Relaxed surfaces of CdZn2Sn3N6 (I-4)

Miller indices refer to the conventional cell with roughly a = 4.8 Å, c = 28.9 Å. A slab's termination, or an adsorbate's site, needn't be the most stable one. Unless it was free, the lattice is the bulk crystal's, which may come from another functional.

A (110) slab (6 Cd, 36 N, 18 Sn and 12 Zn atoms), relaxed in r2SCAN+rVV10 with the first 24 atoms held:
72
Lattice="6.8338 0 0 -3.4169 14.4297 0 0 0 23.0493" pbc="T T F"
N 3.407 6.069 10.607
N -0.011 10.952 10.632
N -0.007 1.166 10.723
N 3.424 1.166 10.723
Sn 1.708 2.332 10.723
Zn 5.125 2.324 10.723
Sn -1.708 7.215 10.723
Zn 1.708 7.215 10.723
Zn -1.708 12.106 10.723
Sn 1.708 12.098 10.723
N 0.01 6.069 10.839
N 3.428 10.952 10.814
Zn 0 0 12.431
Sn 3.417 0 12.431
N 1.617 3.478 12.442
N 5.216 3.478 12.42
Sn 0 4.761 12.431
Cd 3.417 4.792 12.431
N -1.824 8.36 12.441
N 1.824 8.36 12.421
Cd 0 9.638 12.431
Sn 3.417 9.668 12.431
N -1.708 13.264 12.424
N 1.708 13.264 12.438
N -0.056 6.127 7.02
N 3.389 11.061 7.049
N 3.342 1.08 7.268
N 0.036 10.925 7.349
N -0.005 1.238 7.385
N 3.426 6.078 7.369
Sn 5.014 2.099 7.505
Sn 1.642 7.024 7.47
Zn 5.15 6.985 7.529
Sn -1.716 11.922 7.453
Zn 1.732 11.879 7.523
Zn 1.737 2.072 7.568
Cd -0.004 4.807 8.878
Cd 3.436 9.695 8.867
N 1.787 3.505 9.004
N 5.039 3.522 9.007
Sn 3.407 4.772 8.978
N -1.609 8.381 9.004
N 1.64 8.408 9.012
Sn 0.005 9.657 8.984
N -1.681 13.287 9.017
N 1.7 13.269 9.01
Zn 0.005 14.413 8.994
Sn 3.419 14.405 9.016
N -0.019 6.068 14.049
N 0.019 1.193 14.145
N 3.398 1.192 14.124
Sn 5.128 2.327 14.149
N 3.395 10.933 14.086
Sn -1.724 12.072 14.142
Zn 1.698 2.329 14.196
Sn 1.705 7.2 14.153
Zn 5.124 7.205 14.207
Zn 1.719 12.09 14.2
N 3.435 6.078 14.337
N 0.023 10.971 14.297
Zn 0.009 14.193 15.583
Sn 3.317 4.511 15.678
Sn -0.086 9.432 15.672
Sn 3.347 14.231 15.67
N 5.027 3.491 15.833
Cd -0.009 4.653 15.8
N 1.593 8.37 15.835
Cd 3.423 9.465 15.809
N -1.71 13.301 15.8
N 1.708 3.41 15.913
N -1.66 8.288 15.925
N 1.648 13.251 15.877

A (100) slab (10 Cd, 60 N, 30 Sn and 20 Zn atoms), relaxed in r2SCAN+rVV10:
120
Lattice="4.8322 0 0 0 28.8594 0 0 0 26.4709" pbc="T T F"
N 2.42 2.168 5.526
N 4.131 20.49 6.222
N 2.364 2.281 6.613
N 3.232 20.989 6.606
N 3.882 15.961 7.314
N 1.663 28.377 7.53
Sn 4.692 5.113 8.118
Sn 4.756 24.508 8.087
Sn 2.411 7.383 8.228
Sn 0.134 14.584 8.331
Cd 0.414 18.724 8.27
Sn 2.528 26.723 8.303
Cd 0.355 9.422 8.387
Sn 2.479 16.906 8.386
Zn 0.219 28.695 8.658
Zn 2.378 2.547 8.813
Zn 2.088 12.725 8.793
Zn 2.43 21.902 8.955
N 1.011 6.292 9.443
N 3.797 23.062 9.432
N 3.716 3.718 9.478
N 1.061 25.633 9.47
N 3.555 8.575 9.622
N 1.212 11.132 9.604
N 1.214 20.614 9.571
N 1.158 1.389 9.72
N 3.623 13.523 9.658
N 1.249 15.792 9.708
N 3.66 18.143 9.683
N 3.67 27.861 9.734
Cd 2.368 5.109 10.719
Cd 2.376 24.365 10.713
Zn 4.819 7.425 10.775
Sn 2.438 9.862 10.761
Sn 4.778 12.289 10.832
Zn 0.029 16.93 10.825
Sn 2.465 19.367 10.786
Sn 0.007 21.857 10.789
Sn 2.441 0.188 10.875
Sn 4.794 2.63 10.888
Zn 2.433 14.693 10.878
Zn 0.04 26.672 10.866
N 1.286 8.576 11.901
N 3.517 20.749 11.914
N 3.526 11.122 11.969
N 1.202 13.429 12.038
N 1.277 18.169 11.957
N 3.609 1.414 12.069
N 1.163 3.775 12.099
N 3.688 6.311 12.077
N 3.645 15.829 12.063
N 1.158 22.993 12.067
N 3.688 25.528 12.091
N 1.208 27.888 12.056
Zn 0 0.216 13.235
Zn 2.416 2.611 13.235
Sn 0 5.057 13.235
Sn 2.416 7.464 13.235
Cd 0 9.827 13.235
Zn 2.416 12.29 13.235
Sn 0 14.619 13.235
Sn 2.416 17.002 13.235
Cd 0 19.465 13.235
Zn 2.416 21.865 13.235
Sn 0 24.253 13.235
Sn 2.416 26.69 13.235
N 1.224 1.414 14.402
N 3.669 3.775 14.372
N 1.145 6.311 14.394
N 3.63 13.429 14.433
N 1.187 15.829 14.408
N 3.675 22.993 14.404
N 1.145 25.528 14.38
N 3.624 27.888 14.415
N 1.306 11.122 14.502
N 3.556 18.169 14.513
N 3.546 8.576 14.57
N 1.315 20.749 14.557
Sn 2.391 0.188 15.596
Sn 0.038 2.63 15.583
Sn 0.054 12.289 15.639
Zn 2.399 14.693 15.593
Zn 4.803 16.93 15.646
Zn 4.793 26.672 15.605
Zn 0.013 7.425 15.696
Sn 2.395 9.862 15.71
Sn 2.368 19.367 15.685
Sn 4.825 21.857 15.682
Cd 2.464 5.109 15.751
Cd 2.456 24.365 15.758
N 1.162 27.861 16.737
N 3.674 1.389 16.751
N 1.277 8.575 16.849
N 1.209 13.523 16.813
N 3.583 15.792 16.763
N 1.172 18.143 16.788
N 3.62 11.132 16.867
N 3.618 20.614 16.9
N 1.117 3.718 16.993
N 3.821 6.292 17.028
N 1.035 23.062 17.039
N 3.771 25.633 17
Zn 2.402 21.902 17.516
Zn 2.455 2.547 17.658
Zn 2.744 12.725 17.678
Zn 4.613 28.695 17.813
Cd 4.477 9.422 18.084
Sn 4.698 14.584 18.14
Sn 2.353 16.906 18.085
Sn 2.422 7.383 18.243
Cd 4.418 18.724 18.201
Sn 2.304 26.723 18.168
Sn 0.14 5.113 18.352
Sn 0.077 24.508 18.383
N 3.17 28.377 18.941
N 0.951 15.961 19.157
N 2.468 2.281 19.858
N 1.6 20.989 19.865
N 0.702 20.49 20.249
N 2.412 2.168 20.945

A (100) slab (10 Cd, 60 N, 30 Sn and 20 Zn atoms), relaxed in r2SCAN+rVV10:
120
Lattice="4.8322 0 0 0 28.8594 0 0 0 26.4709" pbc="T T F"
N 2.429 2.196 5.512
N 3.866 20.088 6.455
N 2.374 2.304 6.6
N 3.332 21.038 6.576
N 4.025 16.143 7.455
N 1.655 28.416 7.521
Cd 0.25 18.269 7.983
Sn 4.699 5.117 8.109
Sn 4.748 24.54 8.094
Sn 2.413 7.382 8.214
Sn 0.172 14.565 8.345
Sn 2.516 26.762 8.295
Cd 0.358 9.406 8.367
Sn 2.48 16.866 8.53
Zn 0.214 28.729 8.655
Zn 2.381 2.556 8.799
Zn 2.098 12.697 8.793
Zn 2.434 21.953 8.997
N 1.015 6.294 9.44
N 3.809 23.114 9.442
N 3.717 3.728 9.47
N 1.067 25.662 9.467
N 3.558 8.569 9.613
N 1.211 11.117 9.6
N 3.627 13.522 9.642
N 1.211 20.662 9.551
N 1.161 1.408 9.716
N 3.655 18.167 9.71
N 3.668 27.884 9.727
N 1.232 15.746 9.786
Cd 2.37 5.114 10.715
Cd 2.374 24.394 10.724
Zn 4.82 7.422 10.769
Sn 2.437 9.848 10.754
Sn 4.78 12.277 10.825
Sn 2.431 19.418 10.754
Sn 0.015 21.875 10.785
Sn 2.44 0.206 10.874
Sn 4.794 2.645 10.883
Zn 2.44 14.655 10.924
Zn 0.03 16.963 10.862
Zn 0.037 26.694 10.863
N 1.284 8.574 11.902
N 3.514 20.773 11.906
N 3.525 11.113 11.957
N 1.28 18.199 11.956
N 3.61 1.432 12.066
N 1.165 3.785 12.097
N 3.688 6.314 12.075
N 1.196 13.404 12.05
N 3.64 15.832 12.076
N 1.158 23.023 12.07
N 3.691 25.56 12.092
N 1.207 27.911 12.054
Zn 0 0.234 13.235
Zn 2.416 2.623 13.235
Sn 0 5.062 13.235
Sn 2.416 7.463 13.235
Cd 0 9.827 13.235
Zn 2.416 12.265 13.235
Sn 0 14.618 13.235
Sn 2.416 17.032 13.235
Cd 0 19.501 13.235
Zn 2.416 21.886 13.235
Sn 0 24.276 13.235
Sn 2.416 26.714 13.235
N 1.223 1.432 14.404
N 3.668 3.785 14.374
N 1.144 6.314 14.396
N 3.636 13.404 14.421
N 1.192 15.832 14.395
N 3.675 23.023 14.401
N 1.142 25.56 14.379
N 3.625 27.911 14.417
N 1.307 11.113 14.514
N 3.552 18.199 14.514
N 3.548 8.574 14.569
N 1.318 20.773 14.565
Zn 2.392 14.655 15.547
Sn 2.392 0.206 15.597
Sn 0.038 2.645 15.588
Sn 0.052 12.277 15.646
Zn 4.802 16.963 15.609
Zn 4.796 26.694 15.608
Zn 0.012 7.422 15.702
Sn 2.395 9.848 15.717
Sn 2.401 19.418 15.717
Sn 4.817 21.875 15.686
Cd 2.459 24.394 15.747
Cd 2.462 5.114 15.756
N 3.6 15.746 16.685
N 1.164 27.884 16.744
N 3.672 1.408 16.754
N 1.205 13.522 16.829
N 1.177 18.167 16.761
N 1.275 8.569 16.857
N 3.621 11.117 16.871
N 3.621 20.662 16.919
N 1.115 3.728 17.001
N 3.817 6.294 17.031
N 1.024 23.114 17.029
N 3.765 25.662 17.004
Zn 2.398 21.953 17.474
Zn 2.451 2.556 17.671
Zn 2.735 12.697 17.678
Zn 4.618 28.729 17.816
Sn 2.352 16.866 17.941
Cd 4.474 9.406 18.104
Sn 4.66 14.565 18.126
Sn 2.316 26.762 18.176
Sn 2.419 7.382 18.256
Sn 0.133 5.117 18.362
Sn 0.084 24.54 18.377
Cd 4.583 18.269 18.488
N 3.177 28.416 18.949
N 0.807 16.143 19.016
N 2.458 2.304 19.871
N 1.5 21.038 19.895
N 0.966 20.088 20.016
N 2.403 2.196 20.959

A (106) slab (14 Cd, 84 N, 42 Sn and 28 Zn atoms), relaxed in r2SCAN+rVV10 with the first 72 atoms held:
168
Lattice="4.8322 0 0 0 40.9083 0 0 0 24.8819" pbc="T T F"
N 3.681 1.648 10.599
N 3.699 28.984 10.639
Sn 0 3.359 10.708
Zn 0 6.802 10.742
Sn 0 17.029 10.742
N 3.629 18.711 10.712
Zn 0 20.381 10.684
N 3.568 22 10.701
Cd 0 23.835 10.729
N 3.535 25.645 10.729
Sn 0 27.256 10.742
Zn 0 37.483 10.742
N 3.619 39.159 10.719
Sn 0 40.841 10.69
N 3.713 5.085 10.835
N 3.549 8.404 10.764
Cd 0 10.224 10.755
N 3.552 12.047 10.794
Sn 0 13.672 10.794
N 3.619 15.354 10.764
Sn 0 30.7 10.776
Zn 0 34.132 10.8
N 3.629 35.801 10.772
N 3.696 32.422 10.874
N 1.283 6.817 12.343
N 1.265 20.39 12.303
Cd 2.416 1.668 12.434
N 1.119 3.479 12.434
Sn 2.416 5.09 12.446
Zn 2.416 15.317 12.446
N 1.203 16.992 12.424
Sn 2.416 18.674 12.395
Sn 2.416 22.101 12.412
Zn 2.416 25.544 12.446
Sn 2.416 35.771 12.446
N 1.213 37.453 12.417
Zn 2.416 39.123 12.389
N 1.152 40.742 12.405
Sn 2.416 8.533 12.481
Zn 2.416 11.965 12.504
N 1.213 13.635 12.476
N 1.297 23.827 12.54
N 1.133 27.145 12.469
Cd 2.416 28.966 12.459
N 1.136 30.789 12.499
Sn 2.416 32.414 12.498
N 1.203 34.096 12.469
N 1.28 10.255 12.578
N 3.699 25.559 14.048
N 3.681 39.132 14.008
N 3.629 15.287 14.121
Zn 0 16.956 14.093
N 3.568 18.575 14.11
Cd 0 20.41 14.138
N 3.535 22.22 14.138
N 3.619 35.734 14.128
Sn 0 37.416 14.099
Sn 0 40.842 14.117
N 3.713 1.66 14.244
Zn 0 3.377 14.151
N 3.549 4.979 14.173
Cd 0 6.799 14.164
N 3.552 8.623 14.203
Sn 0 10.247 14.203
N 3.619 11.93 14.173
Sn 0 13.605 14.151
Sn 0 23.832 14.151
Sn 0 27.275 14.185
Zn 0 30.707 14.209
N 3.629 32.376 14.181
Zn 0 34.059 14.151
N 3.696 28.997 14.283
N 3.822 5.039 7.082
N 3.831 32.44 7.119
N 3.56 1.606 7.239
N 3.387 29.129 7.213
N 3.589 11.794 7.333
N 3.414 15.439 7.278
N 3.613 18.724 7.344
N 3.611 25.434 7.282
Cd 4.572 27.322 7.328
Sn 4.659 3.216 7.427
N 3.672 8.504 7.376
Cd 4.606 13.651 7.36
N 3.724 22.126 7.375
N 3.645 35.869 7.411
N 3.681 39.196 7.374
Sn 4.683 6.79 7.495
Sn 4.609 16.965 7.533
Sn 4.644 30.611 7.475
Zn 4.61 10.238 7.625
Sn 4.672 20.39 7.561
Zn 4.619 23.871 7.582
Sn 4.693 34.176 7.553
Zn 4.543 40.886 7.561
Zn 4.607 37.58 7.664
Zn 2.413 1.613 8.938
N 1.288 10.242 8.932
N 1.293 23.832 8.893
Sn 2.436 25.584 8.921
N 1.19 3.268 8.987
Cd 2.447 5.062 8.969
N 1.187 6.879 9.03
Sn 2.414 8.549 9.022
Sn 2.44 11.989 8.986
N 1.221 17.051 9.036
N 1.277 20.388 9.011
Sn 2.415 22.135 8.976
Zn 2.41 28.945 9.002
N 1.166 30.602 9.044
Cd 2.444 32.387 8.993
Sn 2.424 39.22 8.957
N 1.21 40.899 8.996
N 1.25 13.687 9.12
Zn 2.407 15.34 9.055
Zn 2.394 18.696 9.052
N 1.258 27.286 9.073
N 1.196 34.212 9.095
Sn 2.417 35.883 9.081
N 1.206 37.525 9.067
N 1.259 3.365 15.805
N 1.249 16.966 15.751
N 1.266 34.051 15.826
Zn 2.405 35.723 15.785
N 1.168 37.289 15.826
N 1.127 0.008 15.851
Sn 2.425 1.628 15.926
Sn 2.424 5.034 15.918
Zn 2.398 8.571 15.906
N 1.231 10.206 15.907
Zn 2.395 11.922 15.896
N 1.188 13.56 15.852
Sn 2.426 15.24 15.876
Sn 2.426 18.628 15.854
Zn 2.402 22.147 15.851
N 1.155 23.706 15.889
N 1.152 27.332 15.912
N 1.221 30.665 15.871
Sn 2.412 32.318 15.869
N 1.368 6.832 16.012
N 1.362 20.419 15.97
Cd 2.449 25.554 15.988
Sn 2.429 28.959 15.983
Cd 2.442 39.148 15.967
Zn 4.537 13.555 17.279
Sn 4.651 20.484 17.312
Zn 4.61 30.585 17.271
Sn 4.657 34.056 17.281
Sn 4.665 6.859 17.36
Sn 4.635 10.323 17.41
Zn 4.572 27.307 17.413
Sn 4.66 37.447 17.401
Zn 4.562 40.83 17.354
Cd 4.659 3.207 17.54
Cd 4.675 16.866 17.502
N 3.632 18.79 17.527
Sn 4.664 23.913 17.465
N 3.697 32.322 17.493
N 3.587 35.721 17.525
N 3.654 5.16 17.576
N 3.653 8.559 17.588
N 3.551 11.933 17.578
N 3.5 15.129 17.587
N 3.617 22.175 17.567
N 3.661 28.976 17.59
N 3.471 1.466 17.655
N 3.784 25.614 17.844
N 3.786 39.138 17.814

A (105) slab (6 Cd, 36 N, 18 Sn and 12 Zn atoms), relaxed in r2SCAN+rVV10 with the first 26 atoms held:
72
Lattice="4.8322 0 0 -2.4161 18.8191 0 0 0 25.3317" pbc="T T F"
N -1.297 13.44 10.731
Cd 0 11.636 10.895
N 3.568 9.807 11.033
Zn 0 8.193 11.163
N 3.629 6.533 11.342
Sn 0 4.86 11.524
N 3.619 3.194 11.698
Sn 0 1.521 11.88
N 1.136 18.723 12.027
Cd 2.416 16.903 12.153
N 1.133 15.091 12.328
Zn 2.416 13.494 12.451
Sn 2.416 10.062 12.728
N 1.297 11.792 12.699
N 1.265 8.348 12.775
Sn 2.416 6.648 13.021
N 1.203 4.975 13.203
Zn 2.416 3.309 13.377
N 1.213 1.637 13.559
Zn 0 18.796 13.738
N -1.133 13.654 14.044
Sn 0 15.376 14.026
N -1.136 17.099 13.967
Sn 0 11.943 14.303
N -1.297 10.338 14.437
Cd 0 8.534 14.6
N -1.307 12.964 7.215
Cd 0.016 14.563 7.352
N -1.13 9.662 7.705
Zn -0.241 11.405 7.707
N 3.6 6.269 7.974
Sn -0.159 7.942 8.023
N 3.409 2.987 8.215
Sn -0.23 4.533 8.329
Cd 4.587 1.202 8.459
N 1.137 18.156 8.559
N 1.28 11.496 9.02
Sn 2.473 13.199 8.964
N 1.34 14.945 8.977
Zn 2.258 16.737 9.086
Sn 2.402 9.792 9.312
N 1.264 8.065 9.482
Zn 2.393 6.381 9.698
N 1.217 4.74 9.815
Zn 2.397 3.031 9.992
N 1.242 1.383 10.199
Sn 0.032 18.507 10.235
N -1.084 16.747 10.338
Sn 0.002 15.037 10.629
N 3.527 6.738 14.743
Zn -0.027 5.179 14.894
N 3.677 3.474 15.037
Sn -0.009 1.76 15.242
N 3.647 0.094 15.4
N 1.167 15.584 15.724
Sn 2.427 17.225 15.659
N 1.164 11.966 16.029
Cd 2.447 13.807 16.001
Zn 2.387 10.377 16.18
N 1.328 8.695 16.423
Sn 2.237 3.611 16.502
N 1.183 5.288 16.518
Sn 2.421 6.908 16.554
Zn 2.197 0.154 16.793
N 1.286 1.888 16.849
Zn -0.25 15.664 17.229
N -1.121 17.359 17.221
Sn -0.173 12.254 17.593
Sn -0.229 8.773 17.773
N -1.012 14.012 17.798
N -1.201 10.544 17.852
N 3.656 7.092 18.134

A (116) slab (8 Cd, 48 N, 24 Sn and 16 Zn atoms), relaxed in r2SCAN+rVV10 with the first 48 atoms held:
96
Lattice="6.8338 0 0 0 17.7001 0 0 0 23.5645" pbc="T T F"
N 1.617 2.829 9.994
N 5.216 2.841 9.976
N 3.407 6.005 9.998
N 1.593 8.789 10.035
N 5.241 8.8 10.019
N 0.007 17.661 10.039
N 3.41 17.661 10.039
N 3.406 11.95 10.061
N 1.708 14.767 10.087
N 5.125 14.775 10.075
N 0.01 5.87 10.187
N 0.011 11.844 10.209
Zn 1.708 0.905 10.709
Sn 5.125 0.912 10.714
Sn 0 3.882 10.728
Cd 3.417 3.907 10.746
Zn 1.708 6.871 10.756
Sn 5.125 6.871 10.756
Cd 3.417 9.836 10.767
Sn 0 9.861 10.784
Zn 1.708 12.838 10.803
Sn 5.125 12.831 10.799
Sn 0 15.721 10.756
Zn 3.417 15.721 10.756
N 5.034 0.85 12.779
N 1.799 0.863 12.761
N 6.824 4.026 12.784
N 1.824 6.821 12.804
N 5.009 6.81 12.82
N 6.823 9.971 12.846
N 3.424 15.682 12.824
N 6.827 15.682 12.824
N 1.709 12.796 12.861
N 5.125 12.788 12.873
N 3.427 3.891 12.973
N 3.428 9.865 12.995
Cd 0 1.928 13.531
Sn 3.417 1.903 13.514
Sn 1.708 4.892 13.542
Zn 5.125 4.892 13.542
Zn 0 13.742 13.542
Sn 3.417 13.742 13.542
Sn 1.708 16.633 13.5
Zn 5.125 16.626 13.495
Cd 0 7.857 13.552
Sn 3.417 7.882 13.57
Sn 1.708 10.852 13.584
Zn 5.125 10.859 13.589
N 1.772 4.836 7.313
N 3.46 1.956 7.41
N 3.456 7.869 7.444
N 1.803 10.825 7.351
N 1.68 16.792 7.435
N 5.055 4.766 7.524
N 6.789 8.04 7.463
N 3.456 13.875 7.455
N 6.776 13.97 7.55
N 6.786 1.913 7.558
N 5.027 10.749 7.59
N 5.191 16.737 7.642
Zn 5.129 2.879 7.843
Cd 6.815 5.936 7.773
Cd 6.815 11.859 7.798
Zn 0.013 0 7.92
Sn 3.42 0 7.909
Sn 1.724 2.895 7.863
Sn 3.403 5.883 7.887
Sn 1.752 8.884 7.906
Zn 5.097 8.858 7.9
Sn 3.402 11.898 7.943
Sn 1.729 14.832 7.952
Zn 5.104 14.825 7.968
N 5.255 16.516 15.539
N 3.371 2.03 15.607
N 5.2 4.743 15.642
N 6.781 13.646 15.59
N 3.391 13.684 15.637
N 1.626 16.541 15.583
N 1.581 4.767 15.672
N 3.365 7.952 15.659
N 5.156 10.744 15.672
N 1.698 10.802 15.682
N 6.726 1.815 15.833
Zn 1.578 2.747 15.949
N 6.771 7.889 15.949
Zn 3.471 11.716 15.931
Zn 1.632 14.579 15.887
Zn 1.646 8.857 15.998
Sn 6.771 5.889 16.122
Cd 3.469 17.587 16.106
Cd 3.42 5.85 16.18
Sn 6.814 11.765 16.542
Sn 5.12 14.639 16.529
Sn 0.003 17.513 16.536
Sn 5.038 2.834 16.745
Sn 4.953 8.918 16.804

A (112) slab (8 Cd, 48 N, 24 Sn and 16 Zn atoms), relaxed in r2SCAN+rVV10 with the first 32 atoms held:
96
Lattice="6.8338 0 0 0 14.8288 0 0 0 26.9073" pbc="T T F"
N 1.593 7.346 11.678
N 5.241 7.35 11.659
N 3.424 14.782 11.674
N 6.827 14.782 11.673
Sn 1.708 1.088 11.942
Zn 5.125 1.08 11.94
Sn 0 8.621 11.97
Cd 3.417 8.591 11.963
N 3.407 4.752 12.691
N 1.709 12.121 12.792
N 5.125 12.118 12.806
N 0.01 4.698 12.916
Zn 1.708 5.84 13.067
Sn 5.125 5.84 13.067
Zn 0 13.254 13.067
Sn 3.417 13.254 13.067
N 6.823 9.497 13.84
N 1.617 1.807 13.879
N 5.216 1.812 13.858
N 3.428 9.455 14.017
Sn 0 3.058 14.164
Cd 3.417 3.088 14.172
Sn 1.708 10.591 14.192
Zn 5.125 10.599 14.194
N 1.824 6.563 14.984
N 5.009 6.558 15.003
N 0.007 13.995 14.999
N 3.41 13.995 14.998
Zn 1.708 0.293 15.265
Sn 5.125 0.301 15.267
Cd 0 7.804 15.288
Sn 3.417 7.834 15.295
N 6.815 11.31 7.136
N 1.711 3.399 7.272
N 5.221 3.413 7.265
N 3.47 11.055 7.361
Cd 3.452 4.542 7.553
Sn 0.068 4.382 7.686
Sn 1.733 11.987 7.721
Zn 5.14 11.928 7.754
N 1.835 8.185 8.348
Cd 0.023 9.383 8.298
N 0.015 0.783 8.434
Zn 1.703 1.808 8.486
N 5.092 8.217 8.549
N 3.352 0.782 8.562
Sn 5.104 1.81 8.566
Sn 3.449 9.375 8.606
N 6.82 5.608 9.331
N 5.122 12.919 9.514
N 3.429 5.516 9.574
N 1.737 12.938 9.55
Sn 1.719 6.694 9.702
Zn 5.112 6.67 9.703
Sn 0.005 14.068 9.723
Zn 3.435 14.065 9.74
N 3.396 10.293 10.527
N 1.784 2.62 10.555
N 5.032 2.598 10.567
N 0.018 10.218 10.648
Sn 3.421 3.849 10.819
Cd 6.815 3.882 10.828
Zn 1.707 11.344 10.878
Sn 5.13 11.342 10.874
N 6.809 3.936 16.055
N 1.72 11.311 16.144
N 5.14 11.333 16.114
N 3.422 3.907 16.266
Zn 3.405 12.461 16.348
Sn 1.686 5.051 16.381
Zn 5.126 5.053 16.371
Sn 0.033 12.473 16.379
N 1.781 0.995 17.192
N 5.03 1.024 17.213
N 3.404 8.69 17.193
N 0.022 8.595 17.393
Sn 3.383 2.24 17.512
Zn 1.682 9.749 17.538
Sn 5.153 9.757 17.484
Cd 0.011 2.252 17.61
N 3.349 13.247 18.344
N 6.804 13.249 18.333
Zn 5.064 14.164 18.254
N 1.596 5.763 18.358
N 5.268 5.811 18.375
Cd 3.423 6.924 18.493
Sn 1.656 14.48 18.829
Sn 0.048 7.091 18.883
N 3.415 3.12 19.393
Zn 1.69 4.045 19.427
N 5.099 10.571 19.386
Sn 3.307 11.487 19.415
Zn 6.82 11.494 19.362
Sn 5.208 4.055 19.473
N 1.61 10.483 19.451
N 0.07 3.082 19.745

A (114) slab (8 Cd, 48 N, 24 Sn and 16 Zn atoms), relaxed in r2SCAN+rVV10 with the first 36 atoms held:
96
Lattice="6.8338 0 0 3.4169 15.9662 0 0 0 26.8005" pbc="T T F"
Sn 1.708 2.864 11.341
Zn 5.125 2.864 11.341
N 5.216 14.726 11.275
N 8.451 14.717 11.295
N 3.41 11.901 11.84
N 6.841 11.901 11.84
Cd 3.417 15.909 11.848
Sn 6.834 15.882 11.835
Zn 8.542 12.947 12.335
Sn 5.125 12.955 12.339
N 5.125 9.066 12.379
N 8.542 9.059 12.392
N 3.406 6.281 12.858
Zn 3.417 10.116 12.885
Sn 6.834 10.116 12.885
N 6.845 6.203 13.023
N 1.593 3.164 13.384
N 5.241 3.172 13.366
Zn 1.708 7.285 13.434
Sn 5.125 7.277 13.431
N 3.407 0.416 13.834
Cd 3.417 4.323 13.922
Sn 6.834 4.351 13.935
N 6.844 0.317 14.043
Zn 1.708 1.402 14.429
Sn 5.125 1.402 14.429
N 5.034 13.254 14.383
N 8.633 13.264 14.363
N 3.424 10.438 14.928
N 6.827 10.439 14.928
Sn 3.417 14.419 14.923
Cd 6.834 14.447 14.936
Zn 5.125 11.485 15.423
Sn 8.542 11.492 15.427
N 1.709 7.603 15.467
N 5.125 7.597 15.48
N 1.67 6.149 7.241
N 5.251 6.154 7.256
Cd 3.445 7.13 7.724
N 6.864 3.283 7.917
N 3.35 3.457 7.883
Sn 6.896 7.066 7.875
Zn 1.665 4.35 8.113
Sn 5.146 4.318 8.197
N 5.198 0.282 8.318
N 1.637 0.247 8.56
Cd 3.402 1.443 8.576
Sn 6.821 1.416 8.728
N 3.466 13.418 8.889
N 6.799 13.404 9.053
Zn 5.137 14.401 9.177
Sn 8.57 14.428 9.184
N 8.542 10.573 9.345
N 5.19 10.566 9.569
Sn 3.433 11.582 9.728
Zn 6.854 11.571 9.715
N 6.821 7.822 9.786
N 3.438 7.694 9.916
N 5.029 4.64 10.319
N 1.808 4.659 10.307
Zn 5.112 8.783 10.315
Sn 8.57 8.809 10.316
N 6.813 1.902 10.798
Sn 3.427 5.818 10.818
Cd 6.828 5.801 10.821
N 3.432 1.785 10.951
Sn 3.414 8.635 15.88
Zn 6.845 8.614 15.904
N 6.808 4.761 15.977
N 3.426 4.743 16.135
N 1.828 1.661 16.464
N 5.028 1.692 16.488
Sn 1.667 5.794 16.518
Zn 5.155 5.807 16.516
Sn 3.406 2.85 17.028
N 3.404 14.936 16.972
Cd 6.865 2.763 17.152
N 6.812 14.732 17.221
Zn 8.449 15.792 17.165
N 8.48 11.782 17.49
N 5.301 11.853 17.502
Sn 5.14 15.939 17.731
Cd 3.453 12.946 17.846
N 3.456 8.962 18.022
N 6.914 8.883 18.052
Zn 8.553 9.945 18.128
Sn 5.238 9.979 18.193
Sn 6.95 12.975 18.463
N 1.74 6.172 18.568
N 5.236 6.202 18.607
Zn 3.49 7.023 18.668
N 3.443 3.302 19.052
Sn 5.213 4.249 19.306
Zn 1.744 4.254 19.265
N 6.934 3.285 19.371
Sn 6.946 7.224 19.508
